Relaxed point defects in Hf2Ti3N4 (P-3m1)

Each is one defect in a periodic cell, named by the atoms that it adds and removes. Nearby atoms may have rearranged, and its site needn't be the most stable one. Unless it was free, the lattice is the bulk crystal's, which may come from another functional.

One interstitial As atom (AsHf18N36Ti27), relaxed in r2SCAN with the lattice free:
82
Lattice="-4.6616 -8.0742 0 0 16.1483 0 0 26.9139 -12.5893" pbc="T T T"
N -4.661 17.053 -11.394
N -3.104 19.75 -11.394
N -4.661 22.443 -11.377
N -1.561 22.444 -11.384
N -3.11 25.129 -11.377
N -4.661 27.812 -11.384
N -1.556 27.824 -11.394
N -3.099 30.518 -11.384
N -1.55 33.203 -11.377
Hf -4.661 15.252 -10.068
Hf -3.099 17.949 -10.081
Hf -1.544 20.65 -10.068
Hf -4.661 20.653 -10.081
Hf -1.56 26.023 -10.081
Hf -3.116 28.724 -10.068
Hf -3.105 23.335 -10.04
Hf -4.661 26.03 -10.04
Hf -1.555 31.409 -10.04
N -4.661 18.851 -8.906
N -4.661 13.468 -8.731
N -3.082 16.15 -8.741
N -1.533 18.833 -8.741
N -3.112 21.568 -8.741
N -4.661 24.233 -8.695
N -1.578 24.224 -8.741
N -3.127 26.907 -8.741
N -1.548 29.642 -8.741
Ti -4.661 16.917 -7.67
Ti -2.987 19.817 -7.67
Ti -1.673 27.891 -7.67
Ti -4.661 11.695 -7.522
Ti -3.126 14.354 -7.522
Ti -1.53 17.043 -7.511
Ti -1.534 22.428 -7.522
Ti -4.661 22.465 -7.511
Ti -3.129 25.117 -7.511
As -4.661 18.851 -6.306
Ti -3.126 7.199 -5.09
Ti -4.661 9.857 -5.09
Ti -3.129 12.584 -5.101
Ti -4.661 15.236 -5.101
Ti -1.534 15.273 -5.09
Ti -1.53 20.658 -5.101
Ti -4.661 4.635 -4.942
Ti -1.673 9.81 -4.942
Ti -2.987 17.884 -4.942
N -3.082 5.402 -3.871
N -4.661 8.085 -3.881
N -1.548 8.059 -3.871
N -3.127 10.794 -3.871
N -4.661 13.468 -3.917
N -1.578 13.477 -3.871
N -3.112 16.133 -3.871
N -1.533 18.868 -3.871
N -4.661 2.702 -3.706
Hf -1.555 6.292 -2.572
Hf -4.661 11.671 -2.572
Hf -3.105 14.366 -2.572
Hf -4.661 0.899 -2.531
Hf -3.099 3.604 -2.531
Hf -4.661 6.301 -2.544
Hf -3.116 8.977 -2.544
Hf -1.56 11.678 -2.531
Hf -1.544 17.051 -2.544
N -4.661 -0.89 -1.235
N -3.104 1.803 -1.218
N -4.661 4.5 -1.218
N -1.55 4.498 -1.235
N -3.099 7.183 -1.228
N -4.661 9.889 -1.228
N -1.556 9.877 -1.218
N -3.11 12.572 -1.235
N -1.561 15.257 -1.228
Ti -3.113 -5.362 -0.011
Ti -4.661 -2.681 -0.011
Ti -1.564 -2.681 -0.011
Ti -3.113 0.001 -0.011
Ti -4.661 2.702 0
Ti -1.547 2.712 -0.011
Ti -3.096 5.394 -0.011
Ti -4.661 8.085 -0.023
Ti -1.547 8.075 -0.011
